Relaxed structures: I41md NbP(103) on Fm-3m CdF2(111)

3 cells of NbP(103) on 6 of CdF2(111), with [31-1] along [10-1]; the film is strained by +1.5% and −2.3% in the plane and +0.3% along its normal. The learned potential PET-MAD placed the film on the substrate, for up to three pairs of terminations. DFT then relaxed up to 6 Å on each side of the interface, with the rest of the substrate held and the rest of the film rigid, and the same atoms of each slab alone.

The interface (36 Cd, 72 F, 30 Nb and 30 P atoms), relaxed in r2SCAN+rVV10:
168
Lattice="-7.6063 0 0 1.9016 -9.8809 0 0 0 43.2" pbc="T T F"
F -5.703 -9.877 6.571
F -1.9 -9.877 6.571
F -3.802 -6.583 6.571
F 0.002 -6.583 6.571
F -5.703 -3.29 6.571
F -1.9 -3.29 6.571
Cd -3.8 -8.781 7.349
Cd 0.004 -8.781 7.349
Cd -5.701 -5.487 7.349
Cd -1.898 -5.487 7.349
Cd -3.799 -2.193 7.349
Cd 0.004 -2.193 7.349
F -5.703 -7.684 8.145
F -1.899 -7.684 8.145
F -3.801 -4.39 8.145
F 0.002 -4.39 8.145
F -5.703 -1.096 8.145
F -1.899 -1.096 8.145
F -3.802 -8.782 9.688
F 0.001 -8.782 9.688
F -5.704 -5.488 9.688
F -1.901 -5.488 9.688
F -3.802 -2.195 9.688
F 0.001 -2.195 9.688
Cd -5.704 -7.685 10.451
Cd -1.901 -7.685 10.451
Cd -3.803 -4.391 10.451
Cd 0.001 -4.391 10.451
Cd -5.704 -1.098 10.451
Cd -1.901 -1.098 10.451
F -3.804 -6.588 11.234
F 0 -6.588 11.234
F -5.705 -3.294 11.234
F -1.902 -3.294 11.234
F -3.804 0 11.234
F 0 0 11.234
F -5.705 -7.685 12.773
F -1.902 -7.685 12.773
F -3.803 -4.391 12.773
F 0 -4.391 12.773
F -5.705 -1.098 12.773
F -1.902 -1.098 12.773
Cd -3.803 -6.587 13.549
Cd 0 -6.587 13.549
Cd -5.705 -3.294 13.549
Cd -1.902 -3.294 13.549
Cd -3.803 0 13.549
Cd 0 0 13.549
F -3.803 -8.783 14.325
F 0 -8.783 14.325
F -5.705 -5.489 14.325
F -1.902 -5.489 14.325
F -3.803 -2.196 14.325
F 0 -2.196 14.325
F -3.803 -6.587 15.878
F 0 -6.587 15.878
F -5.705 -3.294 15.878
F -1.902 -3.294 15.878
F -3.803 0 15.878
F 0 0 15.878
Cd -3.803 -8.783 16.654
Cd 0 -8.783 16.654
Cd -5.705 -5.489 16.654
Cd -1.902 -5.489 16.654
Cd -3.803 -2.196 16.654
Cd 0 -2.196 16.654
F -5.705 -7.685 17.43
F -1.902 -7.685 17.43
F -3.803 -4.391 17.43
F 0 -4.391 17.43
F -5.705 -1.098 17.43
F -1.902 -1.098 17.43
F -3.811 -2.16 18.915
F -3.761 -8.771 19.002
F -0.039 -8.77 19.016
F -5.682 -5.508 18.971
F -1.874 -5.455 18.983
F -0.03 -2.247 19.031
Cd -5.68 -7.688 19.717
Cd -3.779 -4.414 19.718
Cd 0.029 -4.373 19.728
Cd -1.876 -7.707 19.831
Cd -5.699 -1.146 19.787
Cd -1.952 -1.104 19.802
F -0.01 -0.023 20.436
F 0.003 -6.496 20.541
F -3.711 -6.558 20.582
F -5.503 -3.335 20.592
F -3.86 -0.081 20.635
F -2.198 -3.21 20.698
F -5.696 -7.703 21.933
F -0.038 -3.91 21.87
F -5.886 -1.141 22.122
F -1.599 -7.912 22.194
F -1.822 -0.96 22.176
F -2.104 -5.368 22.605
Cd -5.69 -9.75 22.8
Cd 0.036 -6.387 22.789
Cd -3.69 -6.793 22.897
F -5.316 -5.34 22.895
Cd -5.911 -3.222 23.028
Cd -1.869 -3.196 23.012
Cd -3.817 -0.14 23.037
F -3.947 -2.412 23.294
F -3.782 -8.837 23.601
F 0.811 -8.158 24.116
F -0.126 -1.781 24.102
F 0.185 -4.615 24.212
P -2.732 -0.202 25.522
P -1.454 -6.752 25.56
P -2.094 -3.472 25.625
Nb 0.576 -8.062 26.214
P -4.649 -7.362 26.243
P -5.246 -4.108 26.237
Nb -0.667 -1.481 26.207
P -5.902 -0.769 26.249
Nb -0.047 -4.765 26.268
Nb -2.57 -8.682 26.828
Nb -3.194 -5.415 26.85
Nb -3.853 -2.104 26.848
P 1.165 -9.619 28.076
P 0.54 -6.334 28.106
P -0.097 -3.026 28.1
Nb -4.997 -7.587 28.728
P -2.56 -6.987 28.729
Nb -5.627 -4.29 28.73
P -3.195 -3.683 28.732
Nb -6.269 -0.994 28.724
P -3.833 -0.385 28.725
Nb -0.501 -8.263 29.369
Nb -1.135 -4.964 29.371
Nb -1.772 -1.667 29.365
P -4.302 -9.146 30.609
P -4.934 -5.852 30.607
P -5.568 -2.557 30.608
P 0.192 -9.824 31.247
Nb -2.884 -7.124 31.243
P -0.442 -6.531 31.247
Nb -3.518 -3.83 31.243
P -1.076 -3.237 31.247
Nb -4.152 -0.537 31.243
Nb -5.99 -7.799 31.884
Nb -6.624 -4.505 31.884
Nb -7.258 -1.211 31.884
P -2.222 -8.694 33.124
P -2.856 -5.401 33.124
P -3.49 -2.107 33.124
P -5.272 -9.352 33.726
P -5.906 -6.059 33.726
P -6.54 -2.765 33.726
Nb -0.773 -6.663 33.765
Nb -1.407 -3.37 33.765
Nb -2.04 -0.076 33.765
Nb -3.854 -7.323 34.502
Nb -4.488 -4.03 34.502
Nb -5.122 -0.736 34.502
P -0.018 -8.218 35.67
P -0.652 -4.925 35.67
P -1.286 -1.631 35.67
Nb -5.639 -9.516 36.09
Nb -6.272 -6.222 36.09
Nb -6.906 -2.929 36.09
Nb -1.854 -6.889 36.527
Nb -2.488 -3.595 36.527
Nb -3.122 -0.301 36.527
P -3.361 -8.896 36.596
P -3.995 -5.602 36.596
P -4.628 -2.309 36.596

The strained slab of I41md NbP(103) alone (30 Nb and 30 P atoms), relaxed in r2SCAN+rVV10:
60
Lattice="-7.6063 0 0 1.9016 -9.8809 0 0 0 24" pbc="T T F"
P -1.395 -6.725 6.488
P -2.029 -3.432 6.488
P -2.663 -0.138 6.488
P -4.685 -7.387 7.073
P -5.319 -4.093 7.073
P -5.953 -0.8 7.073
Nb 0.526 -8.043 7.242
Nb -0.108 -4.749 7.242
Nb -0.742 -1.455 7.242
Nb -2.6 -8.688 7.683
Nb -3.233 -5.395 7.683
Nb -3.867 -2.101 7.683
P 1.223 -9.59 9.048
P 0.589 -6.296 9.048
P -0.045 -3.003 9.048
Nb -4.951 -7.559 9.61
P -2.534 -6.957 9.575
Nb -5.585 -4.266 9.61
P -3.168 -3.663 9.575
Nb -6.219 -0.972 9.61
P -3.802 -0.369 9.575
Nb -0.478 -8.236 10.247
Nb -1.112 -4.942 10.247
Nb -1.746 -1.648 10.247
P -4.257 -9.12 11.486
P -4.891 -5.826 11.486
P -5.525 -2.533 11.486
P 0.231 -9.799 12.12
Nb -2.845 -7.099 12.116
P -0.403 -6.506 12.12
Nb -3.479 -3.805 12.116
P -1.037 -3.212 12.12
Nb -4.113 -0.511 12.116
Nb -5.951 -7.774 12.757
Nb -6.585 -4.48 12.757
Nb -7.219 -1.186 12.757
P -2.183 -8.669 13.997
P -2.817 -5.376 13.997
P -3.451 -2.082 13.997
P -5.233 -9.327 14.599
Nb -0.734 -6.638 14.639
P -5.867 -6.034 14.599
Nb -1.367 -3.345 14.639
P -6.501 -2.74 14.599
Nb -2.001 -0.051 14.639
Nb -3.815 -7.298 15.375
Nb -4.449 -4.005 15.375
Nb -5.083 -0.711 15.375
P 0.021 -8.193 16.544
P -0.613 -4.9 16.544
P -1.247 -1.606 16.544
Nb -5.6 -9.491 16.963
Nb -6.233 -6.197 16.963
Nb -6.867 -2.904 16.963
Nb -1.815 -6.863 17.401
Nb -2.449 -3.57 17.401
Nb -3.083 -0.276 17.401
P -3.322 -8.871 17.469
P -3.956 -5.577 17.469
P -4.589 -2.284 17.469
